Relaxed structures: Pna21 MgGeN2(010) on F-43m AlP(110)

3 cells of MgGeN2(010) on 4 of AlP(110), with [100] along [001]; the film is strained by −0.2% and −0.5% in the plane and +0.4% along its normal. The learned potential PET-MAD placed the film on the substrate, for up to three pairs of terminations. DFT then relaxed up to 6 Å on each side of the interface, with the rest of the substrate held and the rest of the film rigid, and the same atoms of each slab alone.

The interface (40 Al, 36 Ge, 36 Mg, 72 N and 40 P atoms), relaxed in r2SCAN+rVV10:
224
Lattice="0 5.4636 0 -15.4534 0 0 0 0 51.2" pbc="T T F"
P -11.595 1.223 6.877
P -7.732 1.223 6.877
P -3.868 1.223 6.877
P -0.005 1.223 6.877
Al -13.526 2.326 7.485
Al -9.663 2.326 7.485
Al -5.799 2.326 7.485
Al -1.936 2.326 7.485
Al -11.591 0.003 8.899
Al -7.728 0.003 8.899
Al -3.864 0.003 8.899
Al -0.001 0.003 8.899
P -13.524 4.099 8.994
P -9.66 4.099 8.994
P -5.797 4.099 8.994
P -1.934 4.099 8.994
P -11.59 1.342 10.892
P -7.727 1.342 10.892
P -3.863 1.342 10.892
P 0 1.342 10.892
Al -13.52 2.717 10.931
Al -9.657 2.717 10.931
Al -5.794 2.717 10.931
Al -1.93 2.717 10.931
Al -11.59 0 12.839
Al -7.727 0 12.839
Al -3.863 0 12.839
Al 0 0 12.839
P -13.522 4.098 12.839
P -9.658 4.098 12.839
P -5.795 4.098 12.839
P -1.932 4.098 12.839
P -11.59 1.366 14.771
P -7.727 1.366 14.771
P -3.863 1.366 14.771
P 0 1.366 14.771
Al -13.522 2.732 14.771
Al -9.658 2.732 14.771
Al -5.795 2.732 14.771
Al -1.932 2.732 14.771
Al -11.59 0 16.702
Al -7.727 0 16.702
Al -3.863 0 16.702
Al 0 0 16.702
P -13.522 4.098 16.702
P -9.658 4.098 16.702
P -5.795 4.098 16.702
P -1.932 4.098 16.702
P -11.59 1.366 18.634
P -7.727 1.366 18.634
P -3.863 1.366 18.634
P 0 1.366 18.634
Al -13.522 2.732 18.634
Al -9.658 2.732 18.634
Al -5.795 2.732 18.634
Al -1.932 2.732 18.634
P -9.663 4.119 20.527
P -5.792 4.151 20.508
Al -11.646 5.41 20.524
Al -3.805 5.437 20.529
Al -7.742 0.01 20.571
P -13.582 4.097 20.579
P -1.883 4.102 20.601
Al -0.008 0.103 20.657
Al -9.679 2.433 22.136
Al -5.784 2.58 22.21
P -3.803 1.387 22.441
P -11.685 1.285 22.476
Al -13.519 2.835 22.553
Al -1.909 2.862 22.6
P -7.684 1.201 22.676
P -15.451 1.422 22.72
P -9.809 3.79 24.052
P -5.732 3.876 24.204
Al -4.32 0.184 24.349
Al -11.103 0.099 24.396
Al -7.755 2.927 24.366
P -13.141 4.185 24.538
Al -15.424 5.193 24.493
P -2.368 4.196 24.591
N -2.813 2.94 25.807
N -13.272 2.979 25.79
Mg -7.195 0.523 25.89
Ge -15.218 2.852 25.876
N -5.069 0.92 25.991
Mg -2.054 0.99 26.047
Ge -9.896 2.576 26.027
Ge -4.683 2.78 25.963
N -15.418 0.839 26.112
N -10.731 0.887 26.079
Mg -12.988 0.999 26.061
N -8.047 2.339 26.059
N -10.473 3.579 27.485
N -5.248 3.655 27.512
Mg -7.361 3.414 27.64
Mg -12.551 3.585 27.626
N -0.127 3.605 27.629
Ge -9.954 5.359 27.563
Ge -4.683 5.433 27.621
Mg -2.187 3.614 27.697
Ge -15.071 5.371 27.726
N -8.076 5.358 27.701
N -13.228 0.046 27.829
N -2.845 0.108 27.76
N -10.6 0.649 29.13
N -5.484 0.682 29.114
Ge -7.358 0.709 29.239
N -0.333 0.708 29.215
Ge -12.453 0.761 29.32
Ge -2.174 0.791 29.34
Mg -15.054 2.611 29.315
Mg -9.948 2.615 29.277
Mg -4.806 2.629 29.288
N -12.97 2.548 29.416
N -7.855 2.501 29.425
N -2.728 2.563 29.429
N -12.987 5.277 30.837
N -7.841 5.263 30.799
N -2.708 5.276 30.83
Ge -12.475 3.485 30.945
Ge -7.324 3.485 30.945
Ge -2.173 3.485 30.945
Mg -15.088 5.351 30.957
Mg -9.937 5.351 30.957
Mg -4.786 5.351 30.957
N -10.625 3.404 31.071
N -5.474 3.404 31.071
N -0.323 3.404 31.071
N -13.199 2.762 32.484
N -8.048 2.762 32.484
N -2.897 2.762 32.484
Mg -12.514 0.814 32.596
Mg -7.363 0.814 32.596
Mg -2.211 0.814 32.596
Ge -15.049 2.68 32.61
Ge -9.898 2.68 32.61
Ge -4.747 2.68 32.61
N -10.41 0.889 32.725
N -5.258 0.889 32.725
N -0.107 0.889 32.725
N -10.41 3.621 34.14
N -5.259 3.621 34.14
N -0.108 3.621 34.14
Mg -12.514 3.546 34.27
Mg -7.362 3.546 34.27
Mg -2.211 3.546 34.27
Ge -15.049 5.412 34.256
Ge -9.898 5.412 34.256
Ge -4.747 5.412 34.256
N -13.2 0.03 34.383
N -8.049 0.03 34.383
N -2.898 0.03 34.383
N -10.626 0.673 35.794
N -5.474 0.673 35.794
N -0.323 0.673 35.794
Ge -12.475 0.753 35.921
Ge -7.324 0.753 35.921
Ge -2.173 0.753 35.921
Mg -15.088 2.619 35.908
Mg -9.937 2.619 35.908
Mg -4.786 2.619 35.908
N -12.988 2.543 36.037
N -7.837 2.543 36.037
N -2.685 2.543 36.037
N -12.987 5.275 37.452
N -7.836 5.275 37.452
N -2.685 5.275 37.452
Ge -12.475 3.485 37.567
Ge -7.324 3.485 37.567
Ge -2.173 3.485 37.567
Mg -15.088 5.351 37.58
Mg -9.937 5.351 37.58
Mg -4.786 5.351 37.58
N -10.625 3.404 37.694
N -5.474 3.404 37.694
N -0.323 3.404 37.694
N -13.199 2.762 39.106
N -8.048 2.762 39.106
N -2.897 2.762 39.106
Mg -12.514 0.814 39.218
Mg -7.363 0.814 39.218
Mg -2.211 0.814 39.218
Ge -15.049 2.68 39.232
Ge -9.898 2.68 39.232
Ge -4.747 2.68 39.232
N -10.41 0.889 39.347
N -5.258 0.889 39.347
N -0.107 0.889 39.347
N -10.415 3.622 40.762
N -5.264 3.622 40.762
N -0.113 3.622 40.762
Mg -12.514 3.553 40.856
Mg -7.362 3.553 40.856
Mg -2.211 3.553 40.856
Ge -15.042 5.413 40.874
Ge -9.891 5.413 40.874
Ge -4.74 5.413 40.874
N -13.187 0.039 41
N -8.036 0.039 41
N -2.885 0.039 41
N -10.611 0.674 42.422
N -5.46 0.674 42.422
N -0.309 0.674 42.422
Ge -12.462 0.766 42.544
Ge -7.311 0.766 42.544
Ge -2.16 0.766 42.544
Mg -15.07 2.61 42.564
Mg -9.919 2.61 42.564
Mg -4.768 2.61 42.564
N -13.013 2.539 42.655
N -7.862 2.539 42.655
N -2.711 2.539 42.655
Ge -12.256 3.651 43.901
Ge -7.105 3.651 43.901
Ge -1.954 3.651 43.901
N -13.019 5.282 44.039
N -7.868 5.282 44.039
N -2.717 5.282 44.039
Mg -15.029 5.274 44.173
Mg -9.878 5.274 44.173
Mg -4.726 5.274 44.173
N -10.592 3.403 44.321
N -5.441 3.403 44.321
N -0.29 3.403 44.321

The strained slab of Pna21 MgGeN2(010) alone (36 Ge, 36 Mg and 72 N atoms), relaxed in r2SCAN+rVV10:
144
Lattice="0 5.4636 0 -15.4534 0 0 0 0 32" pbc="T T F"
N -13.171 2.741 6.756
N -8.02 2.741 6.756
N -2.869 2.741 6.756
Mg -12.461 0.868 6.905
Mg -7.31 0.868 6.905
Mg -2.159 0.868 6.905
N -10.453 0.871 7.054
N -5.301 0.871 7.054
N -0.15 0.871 7.054
Ge -14.841 2.51 7.17
Ge -9.69 2.51 7.17
Ge -4.539 2.51 7.17
N -10.442 3.615 8.432
N -5.291 3.615 8.432
N -0.14 3.615 8.432
Mg -12.5 3.535 8.512
Mg -7.349 3.534 8.512
Mg -2.198 3.535 8.512
Ge -15.04 5.388 8.543
Ge -9.889 5.388 8.543
Ge -4.738 5.388 8.543
N -13.186 0.008 8.662
N -8.035 0.007 8.662
N -2.884 0.008 8.662
N -10.611 0.65 10.093
N -5.46 0.65 10.094
N -0.309 0.65 10.094
Ge -12.469 0.739 10.207
Ge -7.317 0.739 10.207
Ge -2.166 0.739 10.207
Mg -15.09 2.6 10.224
Mg -9.938 2.6 10.224
Mg -4.787 2.6 10.224
N -12.994 2.531 10.325
N -7.842 2.531 10.325
N -2.691 2.531 10.325
N -12.997 5.26 11.735
N -7.846 5.26 11.735
N -2.694 5.26 11.735
Ge -12.475 3.471 11.857
Ge -7.324 3.471 11.857
Ge -2.173 3.471 11.857
Mg -15.088 5.337 11.87
Mg -9.937 5.337 11.87
Mg -4.786 5.337 11.87
N -10.625 3.39 11.984
N -5.474 3.39 11.984
N -0.323 3.39 11.984
N -13.199 2.748 13.396
N -8.048 2.748 13.396
N -2.897 2.748 13.396
Mg -12.514 0.8 13.508
Mg -7.363 0.8 13.508
Mg -2.212 0.8 13.508
Ge -15.049 2.667 13.523
Ge -9.898 2.667 13.523
Ge -4.747 2.667 13.523
N -10.41 0.876 13.637
N -5.259 0.876 13.637
N -0.108 0.876 13.637
N -10.411 3.608 15.053
N -5.259 3.608 15.053
N -0.108 3.608 15.053
Mg -12.514 3.532 15.182
Mg -7.363 3.532 15.182
Mg -2.211 3.532 15.182
Ge -15.049 5.399 15.168
Ge -9.898 5.399 15.168
Ge -4.747 5.399 15.168
N -13.2 0.016 15.295
N -8.049 0.016 15.295
N -2.898 0.016 15.295
N -10.626 0.659 16.706
N -5.475 0.659 16.706
N -0.323 0.659 16.706
Ge -12.475 0.74 16.834
Ge -7.324 0.74 16.834
Ge -2.173 0.74 16.834
Mg -15.088 2.606 16.82
Mg -9.937 2.606 16.82
Mg -4.786 2.606 16.82
N -12.988 2.53 16.949
N -7.837 2.53 16.949
N -2.686 2.53 16.949
N -12.987 5.262 18.364
N -7.836 5.262 18.364
N -2.685 5.262 18.364
Ge -12.475 3.471 18.479
Ge -7.324 3.471 18.479
Ge -2.173 3.471 18.479
Mg -15.088 5.337 18.492
Mg -9.937 5.337 18.492
Mg -4.786 5.337 18.492
N -10.625 3.39 18.606
N -5.474 3.39 18.606
N -0.323 3.39 18.606
N -13.199 2.748 20.019
N -8.048 2.748 20.019
N -2.897 2.748 20.019
Mg -12.514 0.8 20.131
Mg -7.363 0.8 20.131
Mg -2.212 0.8 20.131
Ge -15.049 2.667 20.145
Ge -9.898 2.667 20.145
Ge -4.747 2.667 20.145
N -10.41 0.876 20.26
N -5.259 0.876 20.26
N -0.108 0.876 20.26
N -10.415 3.608 21.675
N -5.264 3.608 21.675
N -0.113 3.608 21.675
Mg -12.514 3.539 21.768
Mg -7.363 3.539 21.768
Mg -2.211 3.539 21.768
Ge -15.042 5.399 21.787
Ge -9.891 5.399 21.787
Ge -4.74 5.399 21.787
N -13.187 0.025 21.913
N -8.036 0.025 21.913
N -2.885 0.025 21.913
N -10.611 0.66 23.334
N -5.46 0.66 23.334
N -0.309 0.66 23.334
Ge -12.462 0.752 23.456
Ge -7.311 0.752 23.456
Ge -2.16 0.752 23.456
Mg -15.071 2.597 23.476
Mg -9.919 2.597 23.476
Mg -4.768 2.597 23.476
N -13.013 2.526 23.568
N -7.862 2.526 23.568
N -2.711 2.526 23.568
Ge -12.256 3.637 24.814
Ge -7.105 3.637 24.814
Ge -1.954 3.637 24.814
N -13.019 5.269 24.951
N -7.868 5.269 24.951
N -2.717 5.269 24.951
Mg -15.029 5.26 25.085
Mg -9.878 5.26 25.085
Mg -4.726 5.26 25.085
N -10.592 3.39 25.233
N -5.441 3.39 25.233
N -0.29 3.39 25.233

The strained slab of Pna21 MgGeN2(010) alone (36 Ge, 36 Mg and 72 N atoms), relaxed in r2SCAN+rVV10:
144
Lattice="0 5.4636 0 -15.4534 0 0 0 0 32" pbc="T T F"
N -12.38 3.295 6.752
N -7.229 3.295 6.752
N -2.078 3.295 6.752
Mg -14.389 3.301 6.904
Mg -9.238 3.301 6.904
Mg -4.087 3.301 6.904
N -15.157 1.409 7.048
N -10.005 1.409 7.048
N -4.854 1.409 7.048
Ge -11.762 1.726 7.187
Ge -6.611 1.726 7.187
Ge -1.46 1.726 7.187
N -12.578 0.701 8.451
N -7.427 0.701 8.451
N -2.276 0.701 8.451
Mg -11.873 4.267 8.492
Mg -6.721 4.267 8.492
Mg -1.57 4.267 8.492
Ge -14.435 0.642 8.554
Ge -9.284 0.642 8.554
Ge -4.133 0.642 8.554
N -14.937 4.32 8.661
N -9.786 4.32 8.661
N -4.634 4.32 8.661
N -14.942 1.589 10.093
N -9.79 1.589 10.093
N -4.639 1.589 10.093
Mg -11.883 1.513 10.248
Mg -6.732 1.513 10.248
Mg -1.581 1.513 10.248
Ge -14.414 3.378 10.193
Ge -9.262 3.378 10.193
Ge -4.111 3.378 10.193
N -12.556 3.464 10.319
N -7.405 3.464 10.319
N -2.254 3.464 10.319
N -15.136 4.101 11.736
N -9.985 4.101 11.736
N -4.834 4.101 11.736
Mg -14.458 0.582 11.853
Mg -9.306 0.582 11.853
Mg -4.155 0.582 11.853
Ge -11.844 4.179 11.867
Ge -6.693 4.179 11.867
Ge -1.542 4.179 11.867
N -12.357 0.506 11.982
N -7.206 0.506 11.982
N -2.055 0.506 11.982
N -12.356 3.238 13.397
N -7.205 3.238 13.397
N -2.054 3.238 13.397
Ge -11.844 1.447 13.512
Ge -6.693 1.447 13.512
Ge -1.542 1.447 13.512
Mg -14.457 3.314 13.525
Mg -9.306 3.314 13.525
Mg -4.155 3.314 13.525
N -15.146 1.367 13.639
N -9.995 1.367 13.639
N -4.844 1.367 13.639
N -12.569 0.724 15.051
N -7.418 0.724 15.051
N -2.266 0.724 15.051
Ge -14.419 0.643 15.178
Ge -9.267 0.643 15.178
Ge -4.116 0.643 15.178
Mg -11.883 4.24 15.164
Mg -6.732 4.24 15.164
Mg -1.581 4.24 15.164
N -14.93 4.315 15.292
N -9.779 4.315 15.292
N -4.628 4.315 15.292
N -14.931 1.584 16.708
N -9.78 1.584 16.708
N -4.628 1.584 16.708
Mg -11.883 1.508 16.837
Mg -6.732 1.508 16.837
Mg -1.581 1.508 16.837
Ge -14.418 3.375 16.823
Ge -9.267 3.375 16.823
Ge -4.116 3.375 16.823
N -12.569 3.456 16.95
N -7.418 3.456 16.95
N -2.267 3.456 16.95
N -15.146 4.099 18.361
N -9.995 4.099 18.361
N -4.844 4.099 18.361
Mg -14.458 0.582 18.475
Mg -9.306 0.582 18.475
Mg -4.155 0.582 18.475
Ge -11.844 4.179 18.489
Ge -6.693 4.179 18.489
Ge -1.542 4.179 18.489
N -12.357 0.506 18.604
N -7.206 0.506 18.604
N -2.055 0.506 18.604
N -12.356 3.238 20.019
N -7.205 3.238 20.019
N -2.054 3.238 20.019
Ge -11.844 1.447 20.134
Ge -6.693 1.447 20.134
Ge -1.542 1.447 20.134
Mg -14.457 3.314 20.147
Mg -9.306 3.314 20.147
Mg -4.155 3.314 20.147
N -15.146 1.367 20.261
N -9.995 1.367 20.261
N -4.844 1.367 20.261
N -12.562 0.732 21.678
N -7.41 0.732 21.678
N -2.259 0.732 21.678
Mg -11.886 4.246 21.742
Mg -6.735 4.246 21.742
Mg -1.584 4.246 21.742
Ge -14.415 0.65 21.799
Ge -9.263 0.65 21.799
Ge -4.112 0.65 21.799
N -14.943 4.326 21.911
N -9.792 4.326 21.911
N -4.641 4.326 21.911
N -14.934 1.589 23.333
N -9.783 1.589 23.333
N -4.631 1.589 23.333
Ge -14.437 3.374 23.441
Ge -9.286 3.374 23.441
Ge -4.134 3.374 23.441
Mg -11.875 1.539 23.497
Mg -6.724 1.539 23.497
Mg -1.573 1.539 23.497
N -12.583 3.434 23.546
N -7.432 3.434 23.546
N -2.28 3.434 23.546
Ge -11.761 4.457 24.798
Ge -6.61 4.457 24.798
Ge -1.459 4.457 24.798
N -15.16 4.13 24.956
N -10.008 4.13 24.956
N -4.857 4.13 24.956
Mg -14.385 0.562 25.082
Mg -9.234 0.562 25.082
Mg -4.083 0.562 25.082
N -12.381 0.557 25.24
N -7.229 0.557 25.24
N -2.078 0.557 25.24
